Relaxed structures from a DFT study of these cases:
- solid Cu(C13H17N2)2 (C13H17N2 has SMILES CCN=C(C)C=C([N-]C)c1ccccc1); molecular crystal, 2 formula units per primitive cell
- gaseous Cu(C13H17N2)2 (C13H17N2 has SMILES CCN=C(C)C=C([N-]C)c1ccccc1); 2 formula units per primitive cell

They can include metastable forms, forms that only their symmetry keeps from distorting, and reference structures, such as a clean host or a free molecule. Many lattices were held, and may come from another functional.

The crystal (Cu(C13H17N2)2, net moment 2 μB), relaxed in rev-vdW-DF2 with the lattice free:
{"group": "P-1", "cell": {"a": 10.068, "b": 11.087, "c": 11.688, "alpha": 73.44, "beta": 81.0, "gamma": 75.91}, "sites": [["C", "2i", 0.0435, 0.7625, 0.8256], ["C", "2i", 0.0798, 0.5372, 0.1248], ["C", "2i", 0.1263, 0.1126, 0.91], ["C", "2i", 0.1527, 0.3847, 0.526], ["C", "2i", 0.1615, 0.6417, 0.0994], ["C", "2i", 0.1637, 0.8746, 0.3803], ["C", "2i", 0.1661, 0.6667, 0.8853], ["C", "2i", 0.1806, 0.8832, 0.4939], ["C", "2i", 0.1862, 0.4786, 0.5679], ["C", "2i", 0.1885, 0.2548, 0.5866], ["C", "2i", 0.1902, 0.6731, 0.2007], ["C", "2i", 0.2454, 0.7774, 0.2036], ["C", "2i", 0.2551, 0.442, 0.6714], ["C", "2i", 0.2587, 0.2175, 0.6896], ["C", "2i", 0.2597, 0.7876, 0.3262], ["C", "2i", 0.2908, 0.3123, 0.7319], ["C", "2i", 0.2937, 0.806, 0.5541], ["C", "2i", 0.3033, 0.0778, 0.7514], ["C", "2i", 0.3321, 0.9722, 0.1232], ["C", "2i", 0.3714, 0.7091, 0.3877], ["C", "2i", 0.378, 0.1599, 0.339], ["C", "2i", 0.3891, 0.7188, 0.5007], ["C", "2i", 0.4035, 0.3398, 0.0157], ["C", "2i", 0.418, 0.0101, 0.6932], ["C", "2i", 0.4749, 0.3302, 0.1254], ["C", "2i", 0.4894, 0.8814, 0.7345], ["Cu", "2i", 0.2872, 0.8491, 0.944], ["H", "2i", 0.0162, 0.426, 0.9197], ["H", "2i", 0.0271, 0.7392, 0.7439], ["H", "2i", 0.0463, 0.1639, 0.8482], ["H", "2i", 0.0511, 0.5047, 0.2215], ["H", "2i", 0.0514, 0.2387, 0.113], ["H", "2i", 0.0628, 0.861, 0.8006], ["H", "2i", 0.0758, 0.9356, 0.3327], ["H", "2i", 0.0788, 0.0542, 0.9911], ["H", "2i", 0.0985, 0.4127, 0.4453], ["H", "2i", 0.1058, 0.9511, 0.536], ["H", "2i", 0.1373, 0.453, 0.0929], ["H", "2i", 0.1465, 0.5684, 0.9101], ["H", "2i", 0.1587, 0.614, 0.288], ["H", "2i", 0.1598, 0.5802, 0.5198], ["H", "2i", 0.1628, 0.1862, 0.9366], ["H", "2i", 0.1629, 0.1812, 0.5534], ["H", "2i", 0.2471, 0.0439, 0.1537], ["H", "2i", 0.2571, 0.6674, 0.8189], ["H", "2i", 0.2827, 0.515, 0.7039], ["H", "2i", 0.2898, 0.1934, 0.2841], ["H", "2i", 0.3074, 0.8152, 0.6419], ["H", "2i", 0.3299, 0.2752, 0.0391], ["H", "2i", 0.3471, 0.2834, 0.8115], ["H", "2i", 0.3479, 0.439, 0.9795], ["H", "2i", 0.3569, 0.0789, 0.4139], ["H", "2i", 0.3798, 0.0209, 0.0366], ["H", "2i", 0.3824, 0.2394, 0.3764], ["H", "2i", 0.3991, 0.362, 0.1956], ["H", "2i", 0.4089, 0.9405, 0.1893], ["H", "2i", 0.4453, 0.6401, 0.3463], ["H", "2i", 0.4538, 0.603, 0.9015], ["H", "2i", 0.4624, 0.0667, 0.6101], ["H", "2i", 0.4778, 0.6573, 0.5468], ["H", "2i", 0.4808, 0.3108, 0.9452], ["N", "2i", 0.1991, 0.7015, 0.9876], ["N", "2i", 0.2377, 0.0282, 0.8558], ["N", "2i", 0.284, 0.8641, 0.1075], ["N", "2i", 0.4448, 0.8001, 0.8318]]}

A free molecule (26 C, 1 Cu, 34 H and 4 N atoms, net moment 1 μB), relaxed in rev-vdW-DF2:
65
pbc="F F F"
H -3.379 -3.633 -6.013
H 5.502 5.361 -1.327
H -3.273 -4.996 -3.93
H -2.855 -1.199 -5.927
H 4.191 5.742 0.757
H 5.303 3.19 -2.534
H -2.644 -3.923 -1.771
H -2.214 -0.138 -3.772
H 2.686 3.957 1.626
H 3.788 1.419 -1.67
H -4.035 -1.51 -0.762
H 3.649 1.196 2.098
H -4.609 0.609 1.838
H -4.351 -1.009 2.517
H -5.175 -0.826 0.951
H 3.071 -1.86 3.479
H 2.313 -0.649 4.529
H 3.833 -0.266 3.688
H 0.167 -2.195 -2.59
H 1.263 -1.116 -1.676
H 0.216 -0.455 -2.957
H 0.91 3.072 -1.135
H -0.359 1.851 -1.447
H 1.263 1.659 -2.157
H -2.919 2.468 1.922
H -1.998 2.695 3.436
H -1.138 2.489 1.882
H 0.282 -4.092 2.499
H 0.312 -3.161 0.972
H 1.809 -3.371 1.916
H -1.05 0.399 3.231
H -2.819 0.329 3.305
H -0.698 -1.821 2.81
H 0.766 -1.999 3.794
C -3.098 -3.167 -5.067
C 4.838 4.583 -0.947
C -3.04 -3.929 -3.899
C -2.8 -1.803 -5.019
C 4.104 4.795 0.221
C 4.722 3.367 -1.626
C -2.686 -3.331 -2.688
C -2.439 -1.207 -3.811
C 3.258 3.797 0.709
C 3.872 2.373 -1.143
C -3.064 -1.153 -0.419
C 2.689 0.848 1.716
C -2.377 -1.966 -2.634
C 3.131 2.579 0.029
C -2.004 -1.326 -1.33
C 2.226 1.507 0.561
C -3.038 -0.532 0.85
C 2.096 -0.235 2.405
N -0.744 -0.962 -1.107
N 1.082 1.238 -0.061
N -1.928 -0.053 1.398
N 0.928 -0.76 2.058
C -4.366 -0.433 1.577
C 2.871 -0.783 3.588
C 0.268 -1.194 -2.137
C 0.714 1.993 -1.258
C -2.012 2.167 2.469
C 0.721 -3.218 1.993
C -1.97 0.651 2.678
C 0.398 -1.93 2.756
Cu -0.162 -0.132 0.56

A free molecule (26 C, 1 Cu, 34 H and 4 N atoms, net moment 1 μB), relaxed in rev-vdW-DF2:
65
pbc="F F F"
H -3.228 -3.722 -6.028
H 5.502 5.339 -1.355
H -3.156 -5.062 -3.928
H -2.729 -1.282 -5.956
H 4.152 5.77 0.694
H 5.335 3.134 -2.505
H -2.582 -3.962 -1.768
H -2.144 -0.193 -3.798
H 2.639 4.002 1.584
H 3.813 1.379 -1.619
H -4.015 -1.535 -0.816
H 3.608 1.245 2.14
H -4.651 0.619 1.741
H -4.403 -0.988 2.448
H -5.193 -0.831 0.862
H 3.014 -1.783 3.575
H 2.237 -0.552 4.588
H 3.769 -0.182 3.764
H 0.231 -2.241 -2.534
H 1.301 -1.137 -1.62
H 0.276 -0.508 -2.935
H 0.909 3.051 -1.167
H -0.346 1.816 -1.48
H 1.292 1.623 -2.156
H -2.976 2.482 1.832
H -2.088 2.737 3.362
H -1.194 2.513 1.829
H 0.306 -3.144 1.053
H 1.787 -3.327 2.028
H 0.253 -4.042 2.599
H -1.122 0.445 3.212
H -2.892 0.364 3.25
H -0.743 -1.771 2.844
H 0.703 -1.921 3.858
C -2.972 -3.244 -5.08
C 4.834 4.567 -0.966
C -2.933 -3.993 -3.904
C -2.688 -1.876 -5.04
C 4.079 4.808 0.182
C 4.737 3.333 -1.613
C -2.61 -3.38 -2.692
C -2.358 -1.265 -3.831
C 3.228 3.82 0.682
C 3.882 2.348 -1.118
C -3.053 -1.171 -0.457
C 2.654 0.888 1.752
C -2.314 -2.011 -2.646
C 3.119 2.583 0.033
C -1.972 -1.355 -1.341
C 2.208 1.522 0.576
C -3.056 -0.531 0.804
C 2.053 -0.182 2.453
N -0.718 -0.987 -1.095
N 1.073 1.239 -0.056
N -1.959 -0.042 1.369
N 0.892 -0.718 2.099
C -4.399 -0.426 1.5
C 2.81 -0.704 3.66
C 0.316 -1.231 -2.099
C 0.723 1.969 -1.274
C -2.079 2.195 2.403
C 0.697 -3.177 2.082
C -2.032 0.682 2.637
C 0.354 -1.875 2.812
Cu -0.175 -0.125 0.57
